Relaxed point defects in AgMoPO6 (P21/c)

Each is one defect in a periodic cell, named by the atoms that it adds and removes. Nearby atoms may have rearranged, and its site needn't be the most stable one. Unless it was free, the lattice is the bulk crystal's, which may come from another functional.

Ge in place of one P atom (Ag16GeMo16O96P15, atomic moments summing to 1 μB), loosely relaxed in r2SCAN:
144
Lattice="-12.6912 0 0.0551 -5.7528 0 12.1111 -6.3456 11.9238 0.0275" pbc="T T T"
O -10.929 8.001 0.132
O -4.675 8.021 0.139
O -14.133 8.772 0.421
O -7.761 8.769 0.512
O -10.761 5.307 0.614
O -4.404 5.326 0.554
O -11.176 0.81 0.792
O -4.858 0.806 0.755
P -14.254 7.29 0.809
P -7.889 7.286 0.87
O -16.183 10.58 0.97
O -12.306 10.493 1.107
O -9.851 10.604 1.063
O -18.634 10.541 1.288
Mo -14.263 10.678 1.426
Mo -7.922 10.705 1.436
Ag -12.948 2.503 1.526
Ag -6.546 2.536 1.539
O -6.619 6.742 1.536
O -12.968 6.789 1.484
P -17.376 11.399 1.544
P -11.108 11.395 1.502
Ag -9.406 3.489 1.65
Mo -4.682 7.145 1.628
Mo -11.043 7.158 1.636
O -7.835 0.417 1.738
O -1.539 0.457 1.677
Ag -3.139 3.563 1.771
O -15.385 7.113 1.838
O -9.044 7.07 1.857
O -11.176 8.401 2.818
O -17.52 8.361 2.889
O -14.321 9.917 2.977
O -7.982 10.002 3.025
O -17.131 11.573 3.025
O -11.107 11.577 3.005
O -7.54 4.047 3.14
O -4.548 5.644 3.106
O -10.987 5.704 3.138
O -4.509 2.452 3.192
O -10.386 2.431 3.285
O -13.948 3.929 3.293
O -12.677 1.176 3.944
O -2.737 0.728 4.347
O -6.554 1.086 4.285
Mo -10.794 1.212 4.421
Mo -4.567 1.211 4.394
O -14.084 6.43 4.406
O -7.709 6.43 4.399
Ag -18.722 9.47 4.409
Ag -12.366 9.551 4.364
Ag -9.049 8.498 4.524
P -10.836 5.52 4.634
Ag -15.326 8.496 4.61
O -8.921 0.656 4.733
Mo -7.654 4.758 4.714
P -17.175 5.459 4.668
Mo -13.978 4.778 4.813
O -9.623 4.618 4.942
O -15.965 4.57 5.042
Ge -13.964 1.338 5.107
O -5.717 4.671 5.104
O -12.053 4.732 5.171
P -7.669 1.311 5.314
O -17.056 6.797 5.387
O -10.691 6.846 5.368
O -7.837 2.8 5.603
O -17.53 11.305 5.581
O -11.129 11.304 5.569
O -10.972 2.055 5.91
O -4.589 2.066 5.905
O -14.064 2.937 5.871
O -20.257 9.751 6.21
O -13.845 9.867 6.184
O -16.985 9.094 6.477
O -10.619 9.116 6.539
O -13.59 0.503 6.641
O -7.31 0.644 6.64
O -7.721 5.116 6.838
O -14.07 5.208 6.91
P -17.154 10.577 6.854
P -10.794 10.608 6.868
O -19.059 7.254 7.147
O -12.701 7.325 7.146
O -8.804 7.336 7.31
O -15.159 7.419 7.296
Ag -9.99 3.489 7.416
Ag -16.129 3.526 7.477
Mo -17.138 7.236 7.517
Mo -10.766 7.252 7.531
O -15.881 11.123 7.51
O -9.499 11.154 7.508
P -7.585 6.428 7.594
P -13.939 6.541 7.635
Ag -6.126 2.501 7.676
Mo -20.277 10.639 7.678
Mo -13.932 10.738 7.67
Ag -13.471 2.145 7.894
O -17.034 5.58 7.907
O -10.73 5.581 7.884
O -18.298 10.674 7.892
O -11.931 10.791 7.888
O -14.094 9.523 8.883
O -20.492 9.499 8.952
O -7.5 0.279 9.139
O -20.123 6.205 9.136
O -13.839 6.341 9.14
O -17.204 8.024 9.058
O -10.858 8.019 9.079
O -13.787 0.328 9.157
O -16.801 1.93 9.193
O -10.487 1.935 9.168
O -13.48 3.627 9.337
O -7.089 3.517 9.382
O -15.668 4.817 10.415
O -9.331 4.758 10.355
O -16.954 11.467 10.424
Ag -15.233 8.425 10.466
O -23.255 11.452 10.468
P -7.378 0.472 10.632
Mo -20.035 4.735 10.611
Mo -13.677 4.817 10.583
Ag -11.986 9.37 10.619
P -13.711 0.516 10.683
Mo -10.518 1.213 10.722
O -11.745 5.204 10.717
Ag -21.721 8.81 10.674
Ag -18.193 9.378 10.693
Mo -16.888 1.201 10.758
O -18.096 5.193 10.765
O -6.149 1.35 10.958
O -12.497 1.394 11.011
O -14.942 1.315 11.139
O -8.598 1.276 11.131
P -16.835 4.613 11.407
P -10.482 4.606 11.365
O -19.961 11.076 11.372
O -13.592 11.06 11.395
O -16.996 3.122 11.724
O -10.67 3.127 11.707
O -20.316 6.537 11.653
O -13.927 6.567 11.67
O -13.717 3.889 12.038
O -20.083 3.868 12.114

Sb in place of one Mo atom (Ag16Mo15O96P16Sb, charge -1), loosely relaxed in r2SCAN:
144
Lattice="-12.6912 0 0.0551 -5.7528 0 12.1111 -6.3456 11.9238 0.0275" pbc="T T T"
O -4.623 8.062 0.134
O -4.47 5.361 0.523
O -7.752 8.796 0.473
O -10.802 5.322 0.644
O -14.163 8.79 0.571
O -4.846 0.811 0.756
O -11.202 0.865 0.787
P -7.895 7.31 0.811
P -14.257 7.296 0.88
O -16.183 10.672 1.044
O -9.831 10.627 1.052
O -18.624 10.561 1.203
O -12.3 10.549 1.271
Mo -7.905 10.725 1.407
O -6.617 6.79 1.501
Mo -14.254 10.735 1.48
P -17.414 11.451 1.544
Ag -12.904 2.548 1.565
Ag -6.52 2.53 1.551
O -13.023 6.723 1.575
Sb -11.041 7.166 1.596
Mo -4.704 7.176 1.612
P -11.06 11.419 1.554
O -1.49 0.475 1.681
O -7.843 0.488 1.751
Ag -9.472 3.497 1.752
Ag -3.197 3.592 1.75
O -9.015 7.07 1.831
O -15.424 7.058 1.864
O -17.528 8.387 2.893
O -11.118 8.499 2.952
O -14.416 10.026 3.049
O -7.915 10.014 2.989
O -17.319 11.656 3.042
O -10.918 11.672 3.037
O -7.569 4.024 3.121
O -4.613 5.638 3.072
O -10.954 5.7 3.085
O -13.963 3.994 3.157
O -10.705 2.433 3.291
O -4.376 2.438 3.285
O -12.853 1.165 4.316
O -6.508 1.152 4.288
Ag -9.207 8.541 4.281
O -14.097 6.413 4.395
O -7.711 6.435 4.377
Mo -10.862 1.21 4.496
Mo -4.517 1.207 4.485
Ag -15.454 8.521 4.53
Ag -12.524 9.126 4.454
Ag -18.825 9.306 4.473
O -8.931 0.816 4.614
P -17.195 5.45 4.628
P -10.851 5.49 4.587
O -15.269 0.835 4.654
Mo -14.006 4.748 4.723
Mo -7.66 4.766 4.689
O -9.63 4.592 4.889
O -15.978 4.566 4.97
O -12.075 4.67 5.056
O -5.734 4.666 5.084
P -7.659 1.347 5.289
P -13.996 1.352 5.329
O -17.071 6.791 5.344
O -10.732 6.788 5.363
O -7.802 2.829 5.649
O -17.45 11.312 5.57
O -11.075 11.313 5.565
O -14.124 2.832 5.706
O -10.921 2.079 5.99
O -4.586 2.074 5.981
O -20.218 9.813 6.237
O -13.828 9.813 6.188
O -17.031 9.087 6.498
O -10.68 9.089 6.534
O -13.694 0.602 6.614
O -7.361 0.607 6.58
O -7.767 5.12 6.838
O -14.065 5.13 6.853
P -17.15 10.573 6.86
P -10.797 10.577 6.857
O -19.082 7.231 7.096
O -12.725 7.263 7.108
O -15.174 7.34 7.268
O -8.834 7.344 7.279
Mo -17.143 7.162 7.492
Mo -10.791 7.184 7.497
O -15.862 11.087 7.521
O -9.517 11.094 7.54
Ag -15.77 3.436 7.629
Ag -9.469 3.441 7.58
P -13.951 6.461 7.596
P -7.611 6.453 7.57
Mo -20.28 10.697 7.712
Mo -13.93 10.7 7.667
Ag -12.412 2.377 7.83
Ag -6.065 2.425 7.764
O -17.073 5.495 7.839
O -10.738 5.511 7.818
O -18.286 10.786 7.875
O -11.944 10.804 7.866
O -20.425 9.493 8.932
O -14.097 9.492 8.887
O -17.238 7.931 9.025
O -7.489 0.291 9.11
O -13.836 6.244 9.09
O -20.167 6.253 9.123
O -10.873 7.924 9.066
O -13.807 0.285 9.159
O -16.781 1.98 9.207
O -10.455 1.976 9.185
O -13.6 3.543 9.356
O -7.157 3.56 9.354
O -9.351 4.803 10.351
O -15.712 4.861 10.422
O -16.938 11.469 10.415
Ag -21.581 8.422 10.516
Ag -15.304 8.533 10.478
O -23.274 11.481 10.458
P -7.362 0.491 10.607
Mo -20.05 4.773 10.612
Mo -13.72 4.763 10.571
Ag -11.891 9.384 10.624
P -13.701 0.485 10.66
Mo -10.518 1.201 10.742
O -11.776 5.116 10.656
Mo -16.86 1.222 10.767
O -18.131 5.209 10.763
Ag -18.228 9.317 10.764
O -6.142 1.382 10.924
O -12.487 1.384 10.98
O -14.932 1.286 11.148
O -8.587 1.286 11.115
P -10.507 4.605 11.349
P -16.864 4.65 11.412
O -19.92 11.083 11.427
O -13.578 11.083 11.367
O -13.888 6.568 11.625
O -10.635 3.128 11.729
O -17.008 3.162 11.737
O -20.312 6.594 11.672
O -16.794 7.991 12.008
O -20.121 3.893 12.097
O -13.774 3.877 12.054

Sb in place of one Mo atom (Ag16Mo15O96P16Sb, charge +1, atomic moments summing to 1.9 μB), loosely relaxed in r2SCAN:
144
Lattice="-12.6912 0 0.0551 -5.7528 0 12.1111 -6.3456 11.9238 0.0275" pbc="T T T"
O -4.579 8.085 0.126
O -10.911 7.976 0.156
O -14.12 8.773 0.416
O -4.398 5.361 0.51
O -7.801 8.781 0.498
O -10.84 5.248 0.611
O -11.198 0.8 0.715
O -4.844 0.826 0.747
P -14.218 7.291 0.817
P -7.879 7.288 0.816
O -9.817 10.633 1.037
O -12.264 10.513 1.148
O -16.161 10.61 1.052
O -18.615 10.511 1.254
Mo -14.214 10.697 1.43
Mo -7.896 10.67 1.449
Ag -6.561 2.532 1.544
O -6.583 6.774 1.456
P -17.395 11.401 1.533
P -11.06 11.421 1.507
Ag -13.01 2.508 1.594
O -12.941 6.846 1.561
Mo -4.659 7.188 1.581
O -7.803 0.434 1.739
O -1.466 0.426 1.692
Mo -11.011 7.141 1.659
Ag -3.183 3.644 1.772
O -9.011 6.992 1.809
O -15.367 7.102 1.829
Ag -9.5 3.689 1.882
O -11.069 8.388 2.849
O -17.51 8.387 2.868
O -14.276 9.939 2.988
O -7.972 9.97 3.025
O -11.004 11.628 3.008
O -17.258 11.714 2.999
O -4.572 5.659 3.065
O -7.629 3.934 3.218
O -13.938 4.032 3.16
O -10.896 5.664 3.164
O -4.384 2.423 3.255
O -10.855 2.49 3.267
O -12.892 1.096 4.285
O -6.532 1.146 4.27
Ag -12.378 9.494 4.34
O -14.09 6.415 4.44
O -7.748 6.402 4.366
Mo -4.543 1.205 4.458
Mo -10.905 1.261 4.475
Ag -9.099 8.495 4.536
Ag -18.787 9.229 4.499
O -2.624 0.814 4.591
O -8.956 1.015 4.584
P -17.176 5.456 4.621
Ag -15.371 8.469 4.567
Mo -14.008 4.742 4.741
P -10.827 5.445 4.667
Mo -7.649 4.753 4.754
O -9.628 4.528 5.01
O -15.973 4.557 4.96
O -12.083 4.679 5.135
O -5.726 4.679 5.066
P -14.023 1.329 5.298
P -7.651 1.363 5.304
O -17.068 6.788 5.359
O -10.685 6.769 5.411
O -11.129 11.288 5.509
O -17.392 11.336 5.557
O -14.132 2.807 5.667
O -7.648 2.816 5.816
O -11.014 2.111 5.972
O -4.667 2.061 5.957
O -13.921 9.746 6.164
O -20.248 9.78 6.21
O -7.417 0.498 6.525
O -17.067 9.078 6.473
O -10.666 9.09 6.475
O -13.721 0.586 6.588
P -17.171 10.562 6.836
P -10.816 10.578 6.815
O -14.132 5.081 6.9
O -7.77 5.157 6.852
O -12.746 7.204 7.067
O -19.096 7.27 7.114
O -15.194 7.322 7.28
O -8.852 7.364 7.372
Mo -17.165 7.151 7.494
Mo -10.82 7.221 7.533
O -9.542 11.128 7.467
Ag -9.56 3.503 7.588
P -13.971 6.436 7.603
P -7.613 6.475 7.613
Mo -13.984 10.66 7.619
O -15.895 11.023 7.573
Mo -20.307 10.703 7.667
Ag -12.414 2.296 7.843
Ag -5.958 2.508 7.759
O -17.114 5.492 7.844
O -18.321 10.781 7.835
O -11.972 10.779 7.807
Ag -15.473 3.378 7.944
O -10.757 5.574 7.944
O -20.486 9.537 8.92
O -14.036 9.465 8.88
O -16.887 2.096 9.041
O -17.215 7.93 9.049
O -11.02 8.076 9.034
O -13.804 0.313 9.111
O -7.504 0.262 9.079
O -20.097 6.224 9.142
O -13.843 6.251 9.104
O -10.44 1.95 9.178
O -7.139 3.514 9.286
O -13.534 3.539 9.379
O -9.311 4.763 10.33
Ag -12.038 9.77 10.3
O -15.653 4.774 10.428
Ag -15.26 8.281 10.377
O -16.969 11.456 10.425
O -23.174 11.248 10.467
P -13.714 0.513 10.609
P -7.377 0.475 10.565
Mo -20.021 4.72 10.577
Mo -13.636 4.765 10.601
Ag -18.213 9.344 10.642
Mo -10.528 1.195 10.738
O -18.08 5.086 10.691
O -11.725 5.152 10.665
Ag -21.805 9.306 10.731
Sb -16.883 1.248 10.821
O -6.176 1.392 10.886
O -12.495 1.385 10.967
O -8.592 1.232 11.117
O -14.925 1.354 11.09
P -10.456 4.601 11.343
O -13.532 11.061 11.343
P -16.825 4.565 11.384
O -19.968 11.106 11.384
O -13.91 6.585 11.603
O -16.975 3.06 11.737
O -10.624 3.127 11.713
O -20.203 6.475 11.687
O -20.086 3.809 12.043
O -13.68 3.909 12.095

Sb in place of one Mo atom (Ag16Mo15O96P16Sb, charge +3), loosely relaxed in r2SCAN:
144
Lattice="-12.6912 0 0.0551 -5.7528 0 12.1111 -6.3456 11.9238 0.0275" pbc="T T T"
O -4.582 8.041 0.11
O -10.983 8.058 0.214
O -7.844 8.736 0.396
O -10.746 5.352 0.548
O -4.476 5.352 0.47
O -14.088 8.72 0.539
O -11.209 0.76 0.847
O -4.822 0.815 0.795
P -7.898 7.261 0.839
P -14.217 7.23 0.872
O -16.166 10.58 1.045
O -9.831 10.589 1.038
O -18.616 10.452 1.201
O -12.263 10.522 1.295
Mo -7.896 10.599 1.4
Ag -6.708 2.402 1.55
Mo -14.201 10.643 1.494
O -12.947 6.703 1.556
O -6.599 6.863 1.557
Mo -4.668 7.224 1.614
P -17.398 11.285 1.596
P -11.033 11.412 1.574
Ag -14.022 2.468 1.692
Mo -11.041 7.167 1.68
O -1.484 0.339 1.751
O -7.86 0.391 1.778
O -15.384 6.998 1.839
O -9.043 7.045 1.829
Ag -3.981 3.678 1.866
Ag -9.505 3.751 1.911
O -11.187 8.363 2.904
O -17.418 8.465 2.855
O -7.931 9.823 2.943
O -14.348 9.908 3.048
O -13.977 4.141 3.124
O -10.866 5.613 3.108
O -4.609 5.711 3.109
O -17.334 11.58 3.065
O -10.869 11.618 3.062
O -7.548 3.968 3.178
O -10.735 2.411 3.284
O -4.24 2.342 3.406
O -6.507 1.08 4.253
O -12.885 1.123 4.368
O -7.722 6.411 4.356
O -14.018 6.473 4.447
Ag -18.69 9.542 4.417
Mo -10.9 1.234 4.51
O -8.942 0.893 4.604
Mo -4.511 1.1 4.557
P -10.807 5.425 4.615
Ag -9.007 8.511 4.588
Ag -15.474 8.567 4.573
Ag -12.502 9.051 4.574
Mo -13.978 4.794 4.709
Mo -7.62 4.764 4.724
P -17.161 5.516 4.672
O -15.288 0.756 4.833
O -9.588 4.539 4.983
O -15.945 4.628 4.995
O -12.057 4.652 5.085
O -5.695 4.713 5.115
P -7.635 1.279 5.281
O -10.696 6.77 5.328
P -14 1.365 5.407
O -17.027 6.856 5.383
O -11.123 11.239 5.589
O -17.42 11.327 5.615
O -14.138 2.859 5.694
O -7.659 2.77 5.756
O -4.76 2.005 6.017
O -10.942 2.118 5.986
O -13.911 9.748 6.239
O -20.209 9.868 6.201
O -7.359 0.497 6.545
O -10.626 9.041 6.51
O -17.001 9.118 6.575
O -13.668 0.666 6.72
O -7.675 5.106 6.854
O -14.033 5.181 6.897
P -10.802 10.516 6.884
P -17.138 10.611 6.924
O -19.038 7.264 7.092
O -12.69 7.302 7.073
O -8.793 7.311 7.236
O -15.146 7.377 7.367
Ag -6.158 2.759 7.487
Ag -9.573 3.428 7.534
Mo -10.742 7.136 7.457
Mo -17.114 7.242 7.534
P -13.893 6.529 7.636
P -7.55 6.459 7.559
O -15.869 11.135 7.6
O -9.531 11.068 7.551
Mo -20.285 10.701 7.704
Mo -13.944 10.68 7.687
Ag -15.507 3.862 7.813
O -10.728 5.464 7.76
O -17.053 5.553 7.844
Ag -12.366 2.277 7.917
O -11.948 10.68 7.896
O -18.299 10.811 7.915
O -17.065 2.738 8.675
O -20.426 9.451 8.89
O -14.18 9.507 8.944
O -10.841 7.85 9.043
O -7.429 0.281 9.109
O -16.634 1.505 9.1
O -20.113 6.286 9.118
O -13.699 6.291 9.121
O -17.272 7.966 9.093
O -13.891 0.236 9.216
O -10.43 1.881 9.186
O -7.117 3.549 9.247
O -13.635 3.525 9.315
O -15.639 4.828 10.349
O -9.29 4.834 10.29
Ag -12.565 8.479 10.334
Ag -21.605 8.23 10.425
Mo -20.009 4.749 10.543
Ag -18.633 9.048 10.545
O -16.815 11.413 10.483
P -7.331 0.438 10.602
Mo -13.616 4.732 10.573
O -11.709 5.096 10.561
P -13.668 0.398 10.694
O -18.066 5.166 10.666
Ag -15.689 9.291 10.673
Mo -10.459 1.163 10.761
O -6.084 1.337 10.942
O -12.458 1.307 10.98
O -8.518 1.285 11.123
Sb -16.826 1.391 11.143
O -14.884 1.204 11.301
P -10.445 4.594 11.276
P -16.788 4.704 11.336
O -19.877 10.995 11.449
O -13.569 11.047 11.375
O -10.568 3.116 11.64
O -16.923 3.18 11.736
O -20.224 6.522 11.655
O -13.837 6.465 11.675
O -20.061 3.84 11.985
O -13.672 3.818 12.024

Sb in place of one Mo atom (Ag16Mo15O96P16Sb, atomic moments summing to 0.9 μB), loosely relaxed in r2SCAN:
144
Lattice="-12.6912 0 0.0551 -5.7528 0 12.1111 -6.3456 11.9238 0.0275" pbc="T T T"
O -4.679 8.068 0.132
O -4.483 5.368 0.516
O -14.177 8.811 0.523
O -7.763 8.779 0.492
O -10.844 5.333 0.612
O -4.885 0.835 0.782
O -11.232 0.853 0.806
P -7.922 7.293 0.807
P -14.286 7.327 0.867
O -9.87 10.645 1.03
O -16.226 10.652 1.051
O -18.669 10.559 1.293
O -12.335 10.566 1.278
Mo -7.947 10.707 1.449
O -6.654 6.717 1.454
Mo -14.303 10.748 1.47
Ag -12.954 2.509 1.573
Ag -9.385 3.133 1.609
O -13.043 6.779 1.579
Sb -11.061 7.107 1.583
Mo -4.738 7.165 1.6
P -17.441 11.448 1.581
P -11.09 11.432 1.56
Ag -6.389 2.55 1.678
O -1.539 0.446 1.767
O -7.906 0.495 1.766
Ag -3.195 3.61 1.759
O -9.048 7.055 1.832
O -15.452 7.116 1.859
O -17.653 8.351 2.887
O -11.093 8.499 2.911
O -8.058 9.938 3.005
O -14.417 10.005 3.036
O -10.935 11.655 3.049
O -7.498 3.994 3.117
O -4.602 5.624 3.06
O -11.02 5.706 3.066
O -17.283 11.663 3.067
O -13.917 3.992 3.161
O -10.631 2.426 3.289
O -4.357 2.43 3.293
Ag -9.308 8.463 4.245
O -6.478 1.145 4.324
O -12.818 1.182 4.321
O -7.647 6.425 4.34
Ag -12.494 9.346 4.338
O -14.061 6.413 4.385
Mo -10.827 1.221 4.51
Mo -4.481 1.204 4.503
O -8.898 0.808 4.642
P -17.175 5.447 4.618
P -10.832 5.492 4.562
Ag -15.392 8.5 4.561
Ag -18.913 9.057 4.568
O -15.239 0.831 4.656
Mo -13.979 4.75 4.722
Mo -7.624 4.753 4.669
O -9.598 4.609 4.812
O -15.947 4.577 4.957
O -12.039 4.692 5.083
O -5.701 4.657 5.091
P -7.633 1.347 5.318
P -13.964 1.354 5.332
O -17.061 6.797 5.325
O -10.671 6.816 5.307
O -11.061 11.309 5.575
O -17.404 11.353 5.602
O -14.101 2.833 5.71
O -7.78 2.835 5.662
O -10.887 2.119 5.987
O -4.538 2.074 5.995
O -20.194 9.804 6.248
O -13.79 9.833 6.2
O -17.026 9.093 6.48
O -10.671 9.087 6.525
O -13.668 0.598 6.615
O -7.348 0.618 6.622
O -14.041 5.129 6.846
O -7.743 5.137 6.811
P -17.127 10.576 6.866
P -10.778 10.573 6.87
O -19.047 7.239 7.122
O -12.692 7.253 7.104
O -15.144 7.354 7.202
O -8.804 7.369 7.239
Mo -17.111 7.169 7.476
Mo -10.764 7.191 7.485
O -9.495 11.081 7.547
Ag -15.761 3.415 7.617
Ag -9.45 3.43 7.568
P -13.936 6.466 7.572
P -7.598 6.461 7.557
O -15.835 11.047 7.557
Mo -20.253 10.696 7.722
Mo -13.907 10.689 7.696
Ag -12.406 2.368 7.834
Ag -6.064 2.423 7.778
O -17.022 5.505 7.815
O -10.684 5.513 7.771
O -18.264 10.78 7.884
O -11.922 10.799 7.88
O -20.386 9.494 8.945
O -14.07 9.459 8.902
O -17.145 7.935 9.022
O -20.191 6.254 9.113
O -13.873 6.269 9.076
O -10.832 7.902 9.064
O -13.812 0.288 9.164
O -7.483 0.252 9.151
O -16.843 1.954 9.205
O -10.481 1.965 9.187
O -13.641 3.549 9.333
O -7.233 3.543 9.341
O -9.394 4.829 10.336
O -15.754 4.874 10.394
O -16.996 11.473 10.443
Mo -13.758 4.763 10.547
Ag -21.587 8.349 10.467
Ag -15.286 8.384 10.464
O -23.321 11.468 10.475
P -7.388 0.476 10.647
Mo -20.097 4.761 10.597
P -13.727 0.503 10.664
O -11.823 5.133 10.669
O -18.171 5.179 10.736
Ag -11.876 9.384 10.667
Mo -16.903 1.211 10.771
Mo -10.554 1.212 10.751
Ag -18.208 9.362 10.8
O -12.521 1.41 10.988
O -6.178 1.382 10.968
O -14.972 1.293 11.14
O -8.624 1.268 11.126
P -10.541 4.618 11.342
P -16.897 4.641 11.388
O -19.947 11.108 11.443
O -13.602 11.076 11.423
O -13.981 6.596 11.602
O -10.661 3.14 11.715
O -17.015 3.155 11.727
O -20.332 6.591 11.678
O -13.841 3.884 12.028
O -16.786 8.04 12.018
O -20.171 3.887 12.083

Sb in place of one Mo atom (Ag16Mo15O96P16Sb, charge +2, atomic moments summing to 2.9 μB), loosely relaxed in r2SCAN:
144
Lattice="-12.6912 0 0.0551 -5.7528 0 12.1111 -6.3456 11.9238 0.0275" pbc="T T T"
O -4.542 8.107 0.126
O -10.898 7.961 0.157
O -14.126 8.763 0.396
O -4.388 5.373 0.495
O -7.807 8.774 0.49
O -10.83 5.226 0.619
O -11.204 0.785 0.696
O -4.832 0.82 0.738
P -14.212 7.283 0.815
P -7.875 7.281 0.811
O -16.151 10.615 1.05
O -9.803 10.626 1.045
O -12.251 10.506 1.147
O -18.603 10.492 1.251
O -6.568 6.775 1.436
Mo -14.197 10.699 1.431
Mo -7.88 10.647 1.456
P -17.393 11.396 1.531
P -11.047 11.419 1.505
Ag -13.03 2.491 1.594
Ag -6.552 2.534 1.551
O -12.932 6.856 1.565
Mo -4.65 7.193 1.574
O -7.787 0.433 1.744
O -1.447 0.404 1.692
Mo -11.001 7.136 1.664
Ag -3.186 3.653 1.774
O -9 6.974 1.809
O -15.361 7.101 1.831
Ag -9.496 3.71 1.898
O -11.047 8.39 2.848
O -17.518 8.387 2.864
O -14.267 9.933 2.983
O -7.95 9.946 3.032
O -11.001 11.637 3.005
O -17.261 11.721 2.993
O -4.568 5.662 3.06
O -7.653 3.92 3.237
O -13.943 4.027 3.165
O -10.892 5.668 3.182
O -4.398 2.428 3.257
O -10.852 2.496 3.27
O -12.9 1.11 4.285
O -6.54 1.148 4.273
Ag -12.376 9.497 4.325
O -14.097 6.409 4.447
O -7.753 6.4 4.368
Mo -4.551 1.208 4.457
Mo -10.916 1.268 4.478
Ag -9.122 8.492 4.532
Ag -18.805 9.134 4.534
O -2.633 0.829 4.599
O -8.966 1.039 4.597
P -17.179 5.455 4.616
Ag -15.368 8.458 4.563
Mo -14.012 4.736 4.744
P -10.83 5.444 4.685
Mo -7.655 4.754 4.767
O -9.633 4.525 5.032
O -15.98 4.554 4.965
O -12.09 4.681 5.149
O -5.732 4.679 5.059
P -14.028 1.335 5.305
P -7.655 1.362 5.311
O -17.078 6.787 5.357
O -10.686 6.768 5.434
O -11.134 11.285 5.487
O -17.395 11.348 5.568
O -14.136 2.811 5.691
O -7.628 2.809 5.848
O -11.04 2.119 5.974
O -4.686 2.059 5.968
O -13.926 9.735 6.155
O -20.242 9.773 6.227
O -7.426 0.48 6.523
O -17.092 9.073 6.455
O -10.663 9.097 6.47
O -13.718 0.579 6.587
P -17.185 10.555 6.835
P -10.819 10.587 6.799
O -14.15 5.079 6.916
O -7.781 5.162 6.859
O -12.753 7.201 7.069
O -19.105 7.27 7.119
O -15.203 7.326 7.277
O -8.86 7.371 7.395
O -9.545 11.15 7.441
Mo -17.175 7.155 7.489
Mo -10.826 7.238 7.543
Ag -9.573 3.523 7.604
P -13.981 6.443 7.609
P -7.621 6.477 7.625
Mo -13.994 10.653 7.604
O -15.902 10.987 7.583
Ag -5.94 2.528 7.734
Mo -20.318 10.716 7.67
Ag -12.418 2.342 7.838
O -17.111 5.492 7.842
O -18.332 10.763 7.841
O -11.977 10.792 7.785
Ag -15.537 3.484 7.972
O -10.768 5.599 7.976
O -14.004 9.455 8.878
O -20.556 9.575 8.944
O -16.872 2.062 9.011
O -17.215 7.935 9.042
O -11.043 8.123 9.032
O -13.786 0.327 9.109
O -7.511 0.257 9.066
O -13.855 6.259 9.11
O -10.441 1.965 9.183
O -20.094 6.222 9.15
O -7.094 3.511 9.272
O -13.555 3.542 9.37
Ag -12.091 9.795 10.21
O -9.301 4.746 10.321
O -15.655 4.771 10.42
Ag -15.253 8.254 10.358
O -23.161 11.224 10.405
O -16.972 11.462 10.414
P -7.369 0.47 10.549
P -13.701 0.522 10.608
Mo -20.012 4.709 10.574
Mo -13.628 4.763 10.606
Mo -10.52 1.197 10.739
O -18.076 5.089 10.7
O -11.72 5.129 10.657
Ag -18.173 9.351 10.656
Sb -16.871 1.234 10.815
Ag -21.796 9.388 10.8
O -6.16 1.38 10.861
O -12.486 1.396 10.975
O -8.579 1.218 11.118
O -14.92 1.356 11.086
P -10.444 4.593 11.34
O -13.508 11.051 11.325
P -16.821 4.559 11.384
O -19.955 11.113 11.382
O -13.91 6.573 11.6
O -16.975 3.049 11.715
O -10.608 3.124 11.729
O -20.194 6.448 11.697
O -20.083 3.786 12.03
O -13.69 3.902 12.094
